Relaxed structures from a DFT study of a free-standing (111) film of 3 cation layers cut from polar orthorhombic (Pca21) ZrO2; polar axis c, 1×2 cell, with 1 × (O²⁻ added on the positive face and O²⁻ taken off on the negative face) per 92 Å² cell

They can include metastable forms, forms that only their symmetry keeps from distorting, and reference structures, such as a clean host or a free molecule. Many lattices were held, and may come from another functional. Learned potentials proposed many of the starting structures, and made any amorphous part.

A film (48 O and 24 Zr atoms), relaxed in r2SCAN+rVV10:
72
Lattice="7.1749 0 0 7.1432 12.7555 0 0 0 22.3" pbc="T T F"
O 9.482 6.63 6.975
O 5.307 6.035 7.331
O 12.424 12.04 7.328
O 0.825 0.304 7.389
O 3.565 2.404 7.414
O 7.168 8.849 7.364
O 11.028 8.832 7.89
O 9.118 10.392 7.944
O 6.657 2.678 7.978
Zr 3.29 5.284 8.001
Zr 1.74 1.884 8.144
Zr 5.113 1.265 8.168
Zr 5.65 7.933 8.181
Zr 8.987 8.195 8.172
O 8.813 4.087 8.26
Zr 7.287 11.399 8.273
Zr 6.72 4.722 8.353
Zr 11.059 10.938 8.404
O 3.327 0.19 8.841
O 7.318 6.668 8.938
O 5.715 10.13 9.219
O 4.931 4.604 9.323
O 6.19 0.118 9.549
O 10.092 6.628 9.451
O 8.304 11.715 10.028
O 4.556 2.021 10.138
O 1.598 1.724 10.178
O 8.279 8.642 10.216
O 5.31 7.736 10.283
O 7.218 4.503 10.463
O 10.741 10.868 10.524
Zr 3.338 0.425 10.937
Zr 7.166 6.815 11.02
Zr 5.298 3.596 11.124
Zr 7.069 0.151 11.344
O 3.3 4.485 11.316
Zr 3.721 6.558 11.338
Zr 12.445 9.693 11.259
Zr 8.762 3.408 11.443
Zr 8.881 10.174 11.385
O 6.849 10.85 11.801
O 6.904 2.256 11.923
O 10.561 8.558 11.876
O 5.566 5.753 12.006
O 8.79 6.324 12.128
O 12.098 12.729 12.083
O 9.061 12.319 12.29
O 2.93 2.029 12.363
O 6.638 8.351 12.418
O 5.08 3.508 13.182
O 11.784 10.27 13.166
O 8.341 3.872 13.405
O 8.892 9.952 13.474
O 6.955 0.291 13.592
O 10.875 6.631 13.589
Zr 10.668 8.698 14.008
Zr 6.799 2.371 14.112
Zr 8.963 5.816 14.132
Zr 12.321 12.007 14.066
Zr 5.302 5.24 14.227
Zr 3.256 2.494 14.288
Zr 7.056 8.713 14.344
Zr 8.6 11.969 14.273
O 6.983 6.403 14.391
O 4.9 1.378 14.701
O 1.583 1.5 14.846
O 3.289 4.49 14.942
O 8.96 7.839 14.919
O 6.872 10.834 14.89
O 10.472 11.829 14.942
O 5.188 8.459 15.053
O 6.303 3.888 15.325

A film (48 O and 24 Zr atoms), relaxed in r2SCAN+rVV10:
72
Lattice="7.1749 0 0 7.1432 12.7555 0 0 0 22.3" pbc="T T F"
O 9.076 10.977 7.013
O 4.623 6.382 7.311
O 12.322 11.98 7.304
O 3.425 2.826 7.386
O 8.737 5.741 7.408
O 0.409 0.43 7.523
O 7.208 8.789 7.495
O 6.896 2.765 7.967
Zr 7.232 11.166 7.98
Zr 3.497 4.868 8.06
O 10.548 8.843 8.117
Zr 5.489 1.089 8.187
Zr 1.815 1.791 8.212
Zr 10.589 11.011 8.219
Zr 8.805 7.706 8.295
Zr 5.412 8.015 8.271
Zr 7.281 4.665 8.556
O 3.353 0.361 8.727
O 6.971 6.677 9.033
O 12.76 10.038 9.053
O 9.056 3.734 9.169
O 5.168 4.559 9.209
O 10.03 6.396 9.504
O 8.564 11.118 9.475
O 13.365 12.692 9.613
O 4.727 2.004 10.085
O 8.311 8.441 10.226
O 1.545 1.415 10.252
O 5.181 7.807 10.338
O 10.786 10.986 10.518
O 7.258 4.618 10.669
Zr 3.5 0.424 10.904
Zr 5.328 3.654 11.1
Zr 7.073 6.849 11.136
Zr 12.43 9.796 11.162
Zr 8.86 3.322 11.314
Zr 8.935 10.11 11.269
Zr 7.135 0.227 11.385
O 3.382 4.481 11.37
Zr 10.799 6.604 11.355
O 6.951 10.879 11.549
O 6.959 2.305 11.898
O 10.529 8.651 11.879
O 5.481 5.819 12.035
O 5.046 0.018 12.123
O 9.054 12.276 12.111
O 8.788 6.414 12.178
O 3.036 2 12.291
O 6.62 8.442 12.407
O 11.872 10.34 13.131
O 5.163 3.54 13.182
O 8.465 3.89 13.345
O 8.89 9.996 13.425
O 7.037 0.328 13.553
O 10.87 6.706 13.633
Zr 10.68 8.781 14.002
Zr 6.905 2.454 14.09
Zr 8.971 5.849 14.134
Zr 12.377 12.054 14.1
Zr 3.32 2.543 14.23
Zr 5.304 5.284 14.21
Zr 8.652 11.963 14.18
O 6.985 6.472 14.341
Zr 7.071 8.766 14.332
O 4.959 1.417 14.687
O 1.663 1.544 14.789
O 3.359 4.521 14.934
O 8.962 7.913 14.921
O 6.926 10.906 14.88
O 10.502 11.831 14.903
O 5.203 8.554 15.053
O 6.428 3.967 15.287
